Relaxed structures from a DFT study of Cr on W's site beside a vacancy of S in free-standing monolayer 2H-WS2

They can include metastable forms and reference structures, such as a clean host or a free molecule. Learned potentials proposed many of the starting structures, and made any amorphous part.

A slab (CrS71W35, charge -2, net moment 2 μB), relaxed in r2SCAN+rVV10:
107
Lattice="19.0199 0 0 -9.5099 16.4717 0 0 0 19" pbc="T T F"
S -0.001 1.706 7.922
S 3.171 1.841 7.909
S 15.848 1.841 7.91
S -1.591 4.562 7.911
S 1.591 4.562 7.91
S 0 7.327 7.947
S -7.909 15.54 7.891
S 7.909 15.54 7.892
S -4.741 15.553 7.941
S 4.741 15.553 7.942
S 6.34 1.837 7.966
S 9.51 1.835 7.983
S 12.68 1.837 7.967
S 4.758 4.579 7.966
S 7.925 4.577 7.987
S 11.095 4.577 7.988
S 14.262 4.579 7.967
S -3.17 7.314 7.967
S 3.17 7.314 7.966
S 6.339 7.321 7.984
S 9.51 7.321 7.99
S 12.68 7.321 7.985
S -4.752 10.06 7.976
S -1.585 10.066 7.968
S 1.585 10.067 7.968
S 4.752 10.061 7.976
S 7.923 10.065 7.979
S 11.096 10.065 7.979
S -6.328 12.803 7.952
S -3.163 12.807 7.967
S 0 12.811 7.971
S 3.163 12.807 7.967
S 6.328 12.803 7.953
S 9.509 12.813 7.951
S -1.581 15.558 7.969
S 1.581 15.558 7.97
Cr 9.511 16.352 9.347
W -1.522 2.728 9.419
W 1.521 2.728 9.419
W 3.17 0.027 9.469
W 6.334 -0.001 9.521
W 9.51 0 9.537
W 12.686 -0.001 9.522
W 15.849 0.027 9.47
W 4.732 2.745 9.51
W 7.917 2.743 9.543
W 11.102 2.743 9.543
W 14.288 2.745 9.511
W -3.15 5.472 9.516
W 0 5.469 9.481
W 3.149 5.472 9.515
W 6.332 5.489 9.542
W 12.688 5.489 9.543
W -4.746 8.23 9.539
W -1.581 8.229 9.522
W 1.581 8.229 9.522
W 4.745 8.23 9.539
W 7.922 8.24 9.547
W 11.097 8.24 9.547
W -6.336 10.987 9.533
W -3.167 10.98 9.533
W 0 10.978 9.531
W 3.166 10.98 9.533
W 6.335 10.987 9.533
W 9.51 10.995 9.53
W -7.915 13.746 9.492
W -4.755 13.73 9.517
W -1.585 13.727 9.531
W 1.584 13.727 9.532
W 4.754 13.73 9.518
W 7.915 13.747 9.493
W 9.51 5.49 9.551
S 3.064 1.838 11.031
S 15.955 1.837 11.032
S -1.527 4.496 11.046
S 1.527 4.496 11.046
S -7.988 15.645 10.978
S 7.988 15.646 10.979
S 6.308 1.827 11.088
S 9.509 1.828 11.102
S 12.711 1.827 11.089
S 4.728 4.562 11.084
S 7.915 4.572 11.107
S 11.104 4.572 11.107
S 14.292 4.562 11.086
S -3.15 7.296 11.089
S 0 7.287 11.067
S 3.15 7.296 11.088
S 6.33 7.32 11.104
S 9.51 7.325 11.109
S 12.689 7.32 11.105
S -4.751 10.068 11.097
S -1.583 10.056 11.091
S 1.582 10.056 11.091
S 4.75 10.067 11.097
S 7.925 10.083 11.098
S 11.094 10.083 11.098
S -6.35 12.839 11.079
S -3.176 12.817 11.089
S -0.001 12.81 11.094
S 3.175 12.817 11.09
S 6.35 12.838 11.08
S 9.51 12.856 11.063
S -4.786 15.573 11.064
S -1.595 15.559 11.092
S 1.594 15.559 11.093
S 4.785 15.573 11.065

A slab (CrS71W35, charge -2, net moment 4 μB), relaxed in r2SCAN+rVV10:
107
Lattice="19.0199 0 0 -9.5099 16.4717 0 0 0 19" pbc="T T F"
S 3.196 1.828 7.921
S 15.777 1.855 7.916
S -1.602 4.633 7.905
S 1.59 4.574 7.948
S -7.836 15.486 7.868
S 7.908 15.545 7.918
S 6.346 1.834 7.983
S 9.501 1.832 8.001
S 12.647 1.835 7.984
S 4.753 4.579 7.997
S 7.917 4.58 8.008
S 11.079 4.581 8.003
S 14.243 4.596 7.984
S -3.176 7.339 7.978
S 0.006 7.323 7.987
S 3.171 7.317 7.998
S 6.334 7.322 8.01
S 9.5 7.324 8.01
S 12.67 7.327 7.998
S -4.744 10.06 7.988
S -1.574 10.065 7.988
S 1.591 10.064 7.997
S 4.753 10.062 8.006
S 7.919 10.066 8.001
S 11.095 10.063 7.993
S -6.301 12.774 7.955
S -3.145 12.798 7.979
S 0.01 12.805 7.993
S 3.167 12.805 7.994
S 6.331 12.804 7.978
S 9.508 12.805 7.97
S -4.711 15.538 7.953
S -1.569 15.551 7.986
S 1.58 15.554 7.991
S 4.733 15.552 7.963
S -0.049 1.712 8.195
Cr 9.599 16.201 9.35
W 3.198 0.002 9.477
W 12.677 0 9.544
W 15.818 0.052 9.492
W 1.611 2.735 9.456
W 4.743 2.731 9.536
W 14.244 2.746 9.53
W 17.314 2.832 9.458
W -3.163 5.508 9.528
W -0.018 5.467 9.519
W -1.585 8.236 9.546
W -6.326 10.977 9.546
W 9.511 10.991 9.547
W -7.879 13.709 9.497
W -4.737 13.712 9.527
W 4.757 13.731 9.542
W 7.914 13.749 9.515
W -3.159 16.465 9.537
W 7.915 2.743 9.562
W 11.083 2.748 9.562
W 3.15 5.48 9.55
W 6.33 5.49 9.568
W 9.501 5.493 9.57
W 12.668 5.498 9.557
W -4.754 8.239 9.553
W 1.587 8.234 9.556
W 4.748 8.232 9.57
W 7.918 8.242 9.57
W 11.091 8.242 9.563
W -3.159 10.977 9.55
W 0.006 10.977 9.557
W 3.168 10.981 9.563
W 6.338 10.991 9.56
W -1.576 13.722 9.55
W 1.587 13.726 9.556
W 0 16.468 9.557
S -7.933 15.585 10.999
S 7.991 15.668 10.998
S 3.105 1.809 11.069
S 6.319 1.818 11.109
S 9.501 1.826 11.123
S 12.68 1.831 11.112
S 15.878 1.837 11.076
S 1.54 4.502 11.078
S -1.587 4.556 11.094
S 4.731 4.556 11.109
S 7.913 4.572 11.129
S 11.092 4.577 11.126
S 14.267 4.58 11.096
S -3.166 7.317 11.108
S -0.004 7.293 11.095
S 3.155 7.302 11.123
S 6.332 7.32 11.132
S 9.506 7.328 11.129
S 12.68 7.326 11.12
S -4.747 10.068 11.114
S -1.58 10.058 11.115
S 1.584 10.06 11.124
S 4.755 10.072 11.126
S 7.929 10.085 11.12
S 11.097 10.082 11.114
S -6.327 12.816 11.095
S -3.164 12.809 11.107
S 0.004 12.809 11.117
S 3.179 12.82 11.116
S 6.356 12.844 11.106
S 9.52 12.852 11.073
S -4.763 15.554 11.073
S -1.588 15.552 11.113
S 1.593 15.558 11.116
S 4.779 15.574 11.088

A slab (CrS71W35, charge -2, net moment 2 μB), relaxed in HSE06:
107
Lattice="18.9535 0 0 -9.4768 16.4142 0 0 0 19" pbc="T T F"
S -0.001 1.703 7.931
S 3.163 1.838 7.917
S 15.789 1.839 7.916
S -1.59 4.552 7.915
S 1.589 4.552 7.915
S -7.864 15.477 7.89
S -4.719 15.499 7.949
S 4.718 15.499 7.948
S 7.864 15.477 7.89
S 6.319 1.832 7.975
S 9.476 1.83 7.992
S 12.633 1.832 7.975
S 4.742 4.566 7.975
S 7.897 4.564 7.997
S 11.055 4.564 7.997
S 14.21 4.567 7.975
S -3.161 7.291 7.974
S 0 7.307 7.953
S 3.159 7.291 7.975
S 6.317 7.297 7.993
S 9.476 7.296 8
S 12.635 7.297 7.993
S -4.735 10.025 7.985
S -1.58 10.033 7.976
S 1.579 10.033 7.976
S 4.734 10.025 7.985
S 7.895 10.03 7.987
S 11.057 10.03 7.987
S -6.301 12.753 7.959
S -3.151 12.763 7.975
S 0 12.767 7.979
S 3.15 12.763 7.975
S 6.301 12.754 7.959
S 9.476 12.767 7.959
S -1.574 15.504 7.978
S 1.573 15.504 7.978
Cr 9.478 16.267 9.345
W -1.518 2.73 9.419
W 1.517 2.729 9.419
W 3.168 0.029 9.47
W 6.315 0.001 9.525
W 9.476 0.001 9.542
W 12.638 0.001 9.525
W 15.785 0.029 9.47
W 4.717 2.739 9.513
W 7.89 2.736 9.547
W 11.062 2.736 9.547
W 14.235 2.739 9.513
W -3.141 5.456 9.52
W -0.001 5.456 9.48
W 3.139 5.456 9.52
W 6.31 5.473 9.547
W 12.642 5.473 9.547
W -4.73 8.202 9.544
W -1.576 8.202 9.525
W 1.575 8.202 9.525
W 4.729 8.202 9.544
W -6.312 10.947 9.537
W -3.155 10.942 9.537
W -0.001 10.941 9.535
W 3.154 10.942 9.537
W 6.311 10.947 9.537
W 9.476 10.955 9.533
W -7.881 13.692 9.493
W -4.736 13.681 9.52
W -1.578 13.68 9.536
W 1.578 13.68 9.536
W 4.735 13.681 9.52
W 7.881 13.692 9.493
W 9.476 5.473 9.556
W 7.894 8.212 9.552
W 11.058 8.212 9.552
S 3.056 1.835 11.026
S 15.897 1.835 11.026
S -1.521 4.488 11.044
S 1.519 4.487 11.044
S -7.946 15.58 10.981
S 7.947 15.582 10.98
S 6.287 1.822 11.087
S 9.476 1.823 11.102
S 12.666 1.822 11.087
S 4.712 4.548 11.085
S 14.241 4.548 11.085
S 7.888 4.558 11.108
S 11.065 4.558 11.108
S -3.14 7.272 11.088
S -0.001 7.263 11.065
S 3.138 7.272 11.088
S 6.308 7.296 11.105
S 9.476 7.301 11.11
S 12.644 7.296 11.105
S -4.733 10.033 11.097
S -1.577 10.022 11.09
S 1.576 10.022 11.09
S 4.732 10.033 11.097
S 7.897 10.049 11.097
S 11.055 10.049 11.097
S -6.325 12.79 11.078
S -3.164 12.772 11.089
S 0 12.766 11.093
S 3.163 12.773 11.089
S 6.324 12.791 11.078
S 9.477 12.812 11.059
S -4.765 15.52 11.062
S -1.588 15.505 11.092
S 1.588 15.505 11.092
S 4.765 15.52 11.062

A slab (CrS71W35, charge -2, net moment 4 μB), relaxed in HSE06:
107
Lattice="18.9535 0 0 -9.4768 16.4142 0 0 0 19" pbc="T T F"
S 3.194 1.818 7.923
S 15.709 1.847 7.917
S -1.596 4.623 7.907
S 1.589 4.567 7.95
S -7.796 15.426 7.873
S 7.872 15.49 7.922
S 6.328 1.826 7.986
S 9.468 1.825 8.005
S 12.598 1.827 7.989
S 4.74 4.565 8
S 7.891 4.564 8.01
S 11.04 4.565 8.006
S 14.191 4.581 7.988
S -3.165 7.317 7.981
S 0.006 7.297 7.993
S 3.161 7.295 8.003
S 6.313 7.298 8.013
S 9.468 7.299 8.013
S 12.626 7.303 8.001
S -4.726 10.024 7.993
S -1.567 10.03 7.994
S 1.585 10.028 8.003
S 4.737 10.027 8.011
S 7.892 10.031 8.006
S 11.057 10.028 7.998
S -6.276 12.727 7.962
S -3.132 12.751 7.985
S 0.01 12.759 7.999
S 3.155 12.759 7.999
S 6.307 12.758 7.983
S 9.474 12.762 7.978
S -4.687 15.481 7.957
S -1.561 15.494 7.99
S 1.573 15.498 7.996
S 4.712 15.497 7.97
S -0.046 1.707 8.195
W 1.615 2.732 9.445
Cr 9.563 16.131 9.357
W 3.198 -0.002 9.477
W 12.628 -0.001 9.545
W 15.757 0.055 9.494
W 4.732 2.722 9.533
W 14.187 2.738 9.531
W 17.238 2.816 9.452
W -0.015 5.448 9.521
W -3.155 5.493 9.525
W 3.143 5.464 9.549
W -1.58 8.207 9.546
W -6.303 10.936 9.548
W 9.479 10.951 9.548
W -7.847 13.657 9.5
W -4.717 13.662 9.529
W 4.739 13.681 9.543
W 7.882 13.697 9.517
W -3.144 16.407 9.537
W 7.889 2.734 9.561
W 11.042 2.738 9.561
W 6.311 5.472 9.566
W 9.468 5.474 9.569
W 12.623 5.481 9.556
W -4.737 8.21 9.553
W 1.582 8.204 9.558
W 4.733 8.204 9.57
W 7.891 8.213 9.569
W 11.053 8.214 9.563
W -3.146 10.937 9.552
W 0.006 10.938 9.559
W 3.157 10.942 9.564
W 6.315 10.951 9.561
W -1.569 13.672 9.552
W 1.581 13.677 9.557
W 0.001 16.41 9.558
S -7.89 15.526 11.001
S 7.955 15.606 11
S 3.101 1.804 11.061
S 6.3 1.813 11.104
S 9.467 1.82 11.118
S 12.631 1.824 11.108
S 15.809 1.829 11.073
S -1.588 4.538 11.084
S 1.541 4.487 11.071
S 4.718 4.541 11.103
S 7.887 4.556 11.124
S 11.052 4.562 11.12
S 14.217 4.567 11.09
S -3.155 7.292 11.104
S -0.004 7.266 11.092
S 3.147 7.277 11.119
S 6.311 7.295 11.127
S 9.474 7.302 11.124
S 12.636 7.301 11.115
S -4.729 10.031 11.111
S -1.573 10.022 11.113
S 1.579 10.024 11.12
S 4.739 10.036 11.122
S 7.902 10.049 11.116
S 11.059 10.046 11.11
S -6.3 12.768 11.093
S -3.151 12.763 11.105
S 0.005 12.763 11.115
S 3.167 12.774 11.113
S 6.331 12.797 11.103
S 9.487 12.807 11.069
S -4.739 15.499 11.071
S -1.58 15.497 11.11
S 1.585 15.502 11.113
S 4.758 15.52 11.084

A slab (CrS71W35, charge -1, net moment 1 μB), relaxed in HSE06:
107
Lattice="18.9535 0 0 -9.4768 16.4142 0 0 0 19" pbc="T T F"
S 0 1.731 7.904
S 3.14 1.841 7.93
S 15.813 1.841 7.93
S -1.59 4.549 7.91
S 1.59 4.55 7.91
S 0 7.311 7.941
S 9.477 12.753 7.942
S -7.889 15.487 7.893
S 7.888 15.487 7.893
S 6.312 1.831 7.978
S 9.477 1.829 7.993
S 12.641 1.831 7.978
S 4.741 4.558 7.976
S 7.896 4.558 7.996
S 11.057 4.558 7.996
S 14.213 4.558 7.976
S -3.163 7.288 7.968
S 3.162 7.287 7.968
S 6.318 7.289 7.987
S 9.477 7.288 7.993
S 12.636 7.289 7.987
S -4.737 10.024 7.976
S -1.581 10.035 7.967
S 1.581 10.035 7.967
S 4.737 10.023 7.976
S 7.895 10.021 7.976
S 11.058 10.021 7.976
S -6.307 12.755 7.951
S -3.155 12.767 7.969
S 0 12.771 7.974
S 3.155 12.766 7.969
S 6.306 12.754 7.951
S -4.73 15.503 7.952
S -1.577 15.508 7.979
S 1.577 15.508 7.979
S 4.729 15.503 7.952
Cr 9.476 16.328 9.335
W -1.484 2.743 9.428
W 1.484 2.744 9.428
W 3.14 0.014 9.475
W 6.308 0.003 9.527
W 9.477 0.001 9.542
W 12.645 0.003 9.527
W 15.813 0.014 9.475
W 4.711 2.735 9.519
W 7.887 2.733 9.549
W 11.066 2.733 9.549
W 14.243 2.734 9.519
W -3.141 5.454 9.517
W 0 5.459 9.47
W 3.141 5.454 9.518
W 6.309 5.468 9.546
W 12.644 5.467 9.546
W -4.732 8.201 9.536
W -1.578 8.203 9.516
W 1.577 8.203 9.516
W 4.731 8.201 9.536
W 7.895 8.205 9.544
W 11.059 8.205 9.544
W -6.317 10.945 9.527
W -3.158 10.943 9.529
W 0 10.943 9.526
W 3.158 10.943 9.529
W 6.316 10.945 9.527
W 9.477 10.946 9.522
W -7.898 13.688 9.482
W -4.744 13.682 9.515
W -1.581 13.681 9.532
W 1.581 13.681 9.532
W 4.743 13.682 9.515
W 7.897 13.688 9.482
W 9.477 5.467 9.554
S 3.035 1.833 11.024
S 15.919 1.833 11.024
S -1.511 4.5 11.045
S 1.511 4.5 11.045
S -7.979 15.585 10.962
S 7.978 15.584 10.962
S 6.283 1.82 11.091
S 9.477 1.821 11.103
S 12.671 1.82 11.091
S 4.71 4.546 11.087
S 14.244 4.546 11.087
S 7.888 4.555 11.107
S 11.066 4.555 11.107
S -3.14 7.275 11.081
S 0 7.269 11.056
S 3.14 7.275 11.081
S 6.308 7.294 11.101
S 9.477 7.298 11.105
S 12.645 7.294 11.1
S -4.736 10.033 11.088
S -1.578 10.023 11.08
S 1.577 10.023 11.081
S 4.736 10.033 11.088
S 7.898 10.043 11.089
S 11.055 10.043 11.089
S -6.335 12.79 11.068
S -3.169 12.772 11.082
S 0 12.765 11.087
S 3.168 12.772 11.082
S 6.335 12.79 11.068
S 9.477 12.798 11.052
S -4.775 15.516 11.061
S -1.591 15.504 11.091
S 1.591 15.504 11.091
S 4.775 15.516 11.061

A slab (CrS71W35, charge +1, net moment 1 μB), relaxed in rev-vdW-DF2:
107
Lattice="19.0394 0 0 -9.5197 16.4886 0 0 0 19" pbc="T T F"
S -0.001 1.75 7.887
S 3.152 1.849 7.89
S 6.336 1.836 7.944
S 12.704 1.836 7.946
S 15.887 1.849 7.893
S -1.593 4.552 7.894
S 1.592 4.551 7.893
S 4.76 4.579 7.944
S 14.279 4.579 7.946
S -3.178 7.316 7.945
S 0 7.326 7.929
S 3.178 7.316 7.943
S -1.587 10.072 7.943
S 1.587 10.072 7.942
S -6.354 12.826 7.936
S -3.179 12.822 7.942
S 0 12.828 7.944
S 3.18 12.823 7.943
S 6.354 12.826 7.937
S 9.52 12.824 7.935
S -8.005 15.591 7.918
S -4.772 15.577 7.924
S -1.587 15.576 7.944
S 1.588 15.576 7.945
S 4.772 15.577 7.926
S 8.004 15.592 7.92
S 9.52 1.839 7.955
S 7.935 4.578 7.96
S 11.105 4.578 7.962
S 6.345 7.323 7.958
S 9.52 7.328 7.965
S 12.694 7.323 7.959
S -4.765 10.075 7.953
S 4.765 10.076 7.953
S 7.937 10.071 7.957
S 11.102 10.071 7.957
Cr 0.001 0.035 9.406
W -1.522 2.711 9.431
W 1.522 2.709 9.429
W 3.121 0.013 9.465
W 6.333 0.001 9.511
W 9.52 0.006 9.523
W 12.706 0.001 9.513
W 15.918 0.013 9.467
W 4.731 2.747 9.508
W 7.92 2.742 9.53
W 11.119 2.742 9.531
W 14.308 2.747 9.512
W -3.154 5.471 9.511
W 0 5.461 9.475
W 3.154 5.471 9.509
W 6.342 5.488 9.531
W 9.52 5.497 9.539
W 12.697 5.488 9.533
W -4.756 8.242 9.529
W -1.589 8.23 9.512
W 1.589 8.231 9.511
W 4.756 8.242 9.527
W 7.927 8.241 9.537
W 11.113 8.24 9.537
W -3.17 10.989 9.52
W 0 10.993 9.517
W 3.171 10.989 9.52
W 6.357 10.999 9.525
W 9.52 11.006 9.527
W 12.683 10.999 9.525
W -1.595 13.74 9.516
W 1.595 13.74 9.517
W -7.941 13.763 9.499
W -4.773 13.754 9.507
W 4.773 13.754 9.509
W 7.941 13.764 9.5
S 3.071 1.824 11.042
S 15.97 1.824 11.045
S -1.534 4.5 11.048
S 1.535 4.499 11.046
S -8.044 15.686 10.983
S 8.045 15.687 10.983
S 6.313 1.825 11.091
S 9.519 1.83 11.103
S 12.726 1.825 11.094
S 4.737 4.567 11.093
S 7.926 4.572 11.109
S 11.112 4.572 11.11
S 14.303 4.567 11.096
S -3.16 7.304 11.092
S 0 7.291 11.07
S 3.16 7.304 11.09
S 6.336 7.322 11.108
S 9.519 7.33 11.113
S 12.703 7.323 11.109
S -4.76 10.082 11.098
S -1.583 10.066 11.091
S 1.583 10.065 11.09
S 4.76 10.081 11.098
S 7.935 10.084 11.105
S 11.104 10.084 11.105
S -3.186 12.831 11.088
S 0 12.827 11.09
S 3.186 12.831 11.089
S -6.361 12.854 11.086
S 6.361 12.854 11.087
S 9.52 12.857 11.085
S -4.809 15.595 11.065
S -1.598 15.574 11.09
S 1.597 15.574 11.091
S 4.808 15.594 11.068

A slab (CrS71W35), relaxed in rev-vdW-DF2:
107
Lattice="19.0394 0 0 -9.5197 16.4886 0 0 0 19" pbc="T T F"
S -0.001 1.75 7.886
S 6.338 1.839 7.944
S 12.702 1.839 7.946
S 3.149 1.852 7.891
S 15.89 1.852 7.894
S -1.594 4.554 7.899
S 1.594 4.554 7.898
S 4.76 4.58 7.945
S 14.28 4.579 7.947
S -3.177 7.32 7.945
S 0 7.327 7.93
S 3.177 7.321 7.944
S -1.59 10.076 7.945
S 1.59 10.076 7.945
S -6.357 12.829 7.936
S -3.177 12.825 7.943
S 0 12.827 7.946
S 3.178 12.825 7.943
S 6.357 12.829 7.937
S 9.52 12.821 7.934
S -8.003 15.592 7.913
S -4.772 15.575 7.924
S -1.59 15.578 7.945
S 1.591 15.579 7.946
S 4.773 15.575 7.926
S 8.002 15.592 7.915
S 9.52 1.838 7.956
S 7.933 4.581 7.961
S 11.107 4.581 7.962
S 6.348 7.327 7.96
S 9.52 7.327 7.966
S 12.692 7.326 7.961
S -4.766 10.075 7.954
S 4.766 10.076 7.954
S 7.934 10.075 7.957
S 11.105 10.074 7.957
Cr 0 0.03 9.394
W -1.516 2.711 9.433
W 1.516 2.711 9.432
W 3.123 0.017 9.464
W 6.328 0.005 9.51
W 9.52 0.002 9.523
W 12.711 0.005 9.512
W 15.916 0.017 9.466
W 4.73 2.744 9.508
W 7.924 2.746 9.53
W 11.116 2.746 9.531
W 14.309 2.744 9.511
W -3.159 5.476 9.511
W 0 5.463 9.475
W 3.159 5.476 9.509
W 6.339 5.492 9.532
W 9.52 5.494 9.54
W 12.7 5.492 9.533
W -4.756 8.24 9.53
W -1.586 8.234 9.513
W 1.586 8.234 9.513
W 4.756 8.24 9.529
W 7.932 8.246 9.538
W 11.108 8.246 9.538
W -6.352 11.003 9.526
W -3.176 10.994 9.521
W 0 10.991 9.518
W 3.176 10.994 9.522
W 6.352 11.003 9.526
W 9.52 11.001 9.527
W -4.774 13.749 9.507
W -1.592 13.744 9.517
W 1.592 13.744 9.518
W 4.774 13.749 9.509
W -7.949 13.769 9.497
W 7.949 13.769 9.498
S 3.069 1.826 11.043
S 15.971 1.825 11.045
S -1.536 4.502 11.048
S 1.537 4.502 11.047
S -8.045 15.69 10.98
S 8.046 15.69 10.981
S 6.314 1.828 11.091
S 9.519 1.829 11.102
S 12.724 1.828 11.093
S 4.737 4.566 11.093
S 7.925 4.574 11.109
S 11.114 4.575 11.11
S 14.303 4.566 11.095
S -3.158 7.307 11.093
S 0 7.292 11.072
S 3.159 7.307 11.092
S 6.339 7.325 11.108
S 9.52 7.329 11.114
S 12.701 7.326 11.109
S -4.761 10.082 11.1
S -1.586 10.069 11.091
S 1.586 10.069 11.091
S 4.761 10.081 11.099
S 7.933 10.088 11.106
S 11.106 10.088 11.106
S -3.185 12.835 11.089
S 0 12.827 11.091
S 3.185 12.835 11.09
S -6.366 12.858 11.086
S 6.366 12.858 11.087
S 9.52 12.856 11.086
S -4.811 15.593 11.064
S -1.602 15.578 11.09
S 1.601 15.577 11.091
S 4.811 15.593 11.066

A slab (CrS71W35, charge -1, net moment 1 μB), relaxed in rev-vdW-DF2:
107
Lattice="19.0394 0 0 -9.5197 16.4886 0 0 0 19" pbc="T T F"
S -0.001 1.725 7.883
S 3.15 1.851 7.907
S 15.889 1.851 7.906
S -1.592 4.559 7.896
S 1.593 4.559 7.896
S -3.175 7.321 7.946
S 0 7.338 7.924
S 3.175 7.32 7.947
S -1.589 10.081 7.946
S 1.589 10.081 7.946
S -6.344 12.822 7.932
S -3.173 12.827 7.948
S 3.173 12.827 7.947
S 6.344 12.822 7.931
S 9.52 12.817 7.923
S -7.96 15.575 7.889
S -4.763 15.577 7.93
S 4.764 15.577 7.929
S 7.96 15.575 7.888
S 6.338 1.839 7.954
S 9.519 1.838 7.969
S 12.701 1.839 7.953
S 4.759 4.578 7.953
S 7.931 4.579 7.972
S 11.108 4.58 7.971
S 14.281 4.578 7.953
S 6.346 7.324 7.965
S 9.52 7.324 7.97
S 12.694 7.325 7.964
S -4.761 10.073 7.955
S 4.761 10.073 7.955
S 7.932 10.071 7.955
S 11.108 10.071 7.956
S 0 12.831 7.951
S -1.588 15.58 7.955
S 1.587 15.58 7.955
Cr 9.519 16.442 9.345
W -1.487 2.735 9.433
W 1.486 2.735 9.433
W 3.138 0.02 9.47
W 6.331 0.004 9.521
W 9.52 0.002 9.534
W 12.708 0.004 9.52
W 15.902 0.019 9.469
W 4.729 2.746 9.514
W 7.922 2.745 9.542
W 11.117 2.745 9.541
W 14.31 2.746 9.514
W -3.153 5.478 9.512
W 0 5.479 9.472
W 3.153 5.477 9.513
W 6.337 5.493 9.539
W 9.52 5.494 9.547
W 12.703 5.493 9.538
W -4.753 8.24 9.531
W -1.584 8.239 9.512
W 1.584 8.239 9.512
W 4.753 8.24 9.531
W 7.931 8.245 9.539
W 11.109 8.245 9.539
W -6.348 11.001 9.524
W -3.174 10.995 9.524
W 0 10.994 9.521
W 3.174 10.995 9.523
W 6.348 11.001 9.523
W 9.52 11 9.519
W -4.77 13.748 9.511
W -1.59 13.745 9.525
W 1.59 13.745 9.525
W 4.77 13.748 9.51
W -7.941 13.764 9.482
W 7.941 13.763 9.481
S 3.051 1.838 11.043
S 15.987 1.837 11.042
S -8.044 15.679 10.965
S 8.044 15.677 10.965
S 6.31 1.829 11.102
S 9.52 1.83 11.112
S 12.729 1.828 11.101
S -1.521 4.513 11.057
S 1.521 4.512 11.058
S 4.73 4.567 11.098
S 7.923 4.577 11.117
S 11.117 4.577 11.116
S 14.309 4.567 11.097
S -3.155 7.308 11.093
S 0 7.301 11.071
S 3.154 7.308 11.094
S 6.337 7.329 11.111
S 9.52 7.332 11.116
S 12.703 7.328 11.111
S -4.76 10.082 11.1
S -1.585 10.071 11.093
S 1.585 10.071 11.093
S 4.76 10.082 11.1
S 7.934 10.091 11.102
S 11.105 10.091 11.102
S -3.185 12.834 11.094
S 0 12.826 11.097
S 3.185 12.834 11.093
S -6.369 12.856 11.082
S 6.368 12.856 11.081
S 9.519 12.86 11.07
S -4.807 15.591 11.072
S -1.6 15.576 11.101
S 1.601 15.576 11.1
S 4.807 15.591 11.07

A slab (CrS71W35, charge -2, net moment 2 μB), relaxed in rev-vdW-DF2:
107
Lattice="19.0394 0 0 -9.5197 16.4886 0 0 0 19" pbc="T T F"
S -0.001 1.711 7.89
S 3.176 1.842 7.887
S 6.346 1.838 7.946
S 12.693 1.838 7.947
S 15.862 1.842 7.888
S -1.593 4.559 7.892
S 1.592 4.56 7.891
S 4.763 4.582 7.946
S 14.276 4.582 7.947
S -3.174 7.32 7.947
S -0.001 7.328 7.929
S 3.173 7.32 7.946
S -1.588 10.076 7.948
S 1.587 10.076 7.948
S -6.342 12.824 7.934
S -3.169 12.821 7.947
S 3.168 12.821 7.947
S 6.341 12.825 7.935
S 9.519 12.831 7.933
S -7.943 15.573 7.884
S -4.752 15.569 7.92
S -1.584 15.573 7.949
S 1.583 15.573 7.95
S 4.752 15.569 7.921
S 7.942 15.574 7.885
S 9.52 1.836 7.963
S 7.933 4.582 7.968
S 11.106 4.582 7.969
S 6.346 7.33 7.965
S 9.52 7.33 7.972
S 12.692 7.329 7.966
S -4.76 10.073 7.958
S 4.759 10.073 7.958
S 7.932 10.08 7.961
S 11.106 10.08 7.961
S 0 12.823 7.951
W -1.528 2.712 9.413
W 1.527 2.713 9.412
Cr 9.52 16.421 9.357
W 3.165 0.026 9.462
W 6.338 -0.001 9.513
W 9.519 -0.001 9.53
W 15.874 0.027 9.463
W 4.737 2.745 9.503
W 7.926 2.745 9.535
W 11.113 2.745 9.536
W 14.301 2.745 9.505
W -3.153 5.474 9.507
W 0 5.465 9.473
W 3.152 5.474 9.506
W 6.338 5.494 9.535
W 9.519 5.496 9.545
W 12.701 5.494 9.535
W -4.751 8.239 9.533
W -1.583 8.236 9.514
W 1.582 8.236 9.514
W 4.75 8.239 9.532
W 7.93 8.251 9.541
W 11.109 8.251 9.541
W -6.345 11.004 9.527
W -3.171 10.992 9.526
W 0 10.988 9.523
W 3.17 10.992 9.526
W 6.344 11.004 9.528
W 9.519 11.011 9.525
W -4.762 13.746 9.51
W -1.588 13.741 9.523
W 1.587 13.741 9.524
W 4.761 13.746 9.511
W -7.931 13.772 9.487
W 7.931 13.772 9.488
W 3.181 16.487 9.514
S 3.071 1.834 11.041
S 15.968 1.834 11.043
S -1.531 4.489 11.048
S 1.531 4.489 11.047
S -8.018 15.682 10.977
S 8.018 15.683 10.978
S 6.315 1.827 11.093
S 9.519 1.828 11.107
S 12.723 1.827 11.094
S 4.732 4.565 11.089
S 7.923 4.576 11.112
S 11.115 4.576 11.113
S 14.307 4.565 11.09
S -3.153 7.301 11.094
S 0 7.288 11.07
S 3.152 7.301 11.093
S 6.336 7.328 11.11
S 9.519 7.334 11.116
S 12.702 7.328 11.111
S -4.757 10.08 11.102
S -1.585 10.065 11.096
S 1.584 10.065 11.096
S 4.757 10.08 11.102
S 7.933 10.097 11.105
S 11.105 10.097 11.105
S -3.18 12.831 11.095
S -0.001 12.823 11.098
S 3.179 12.83 11.095
S -6.361 12.86 11.085
S 6.361 12.86 11.085
S 9.519 12.875 11.072
S -4.796 15.59 11.068
S -1.598 15.574 11.097
S 1.597 15.574 11.097
S 4.795 15.59 11.069
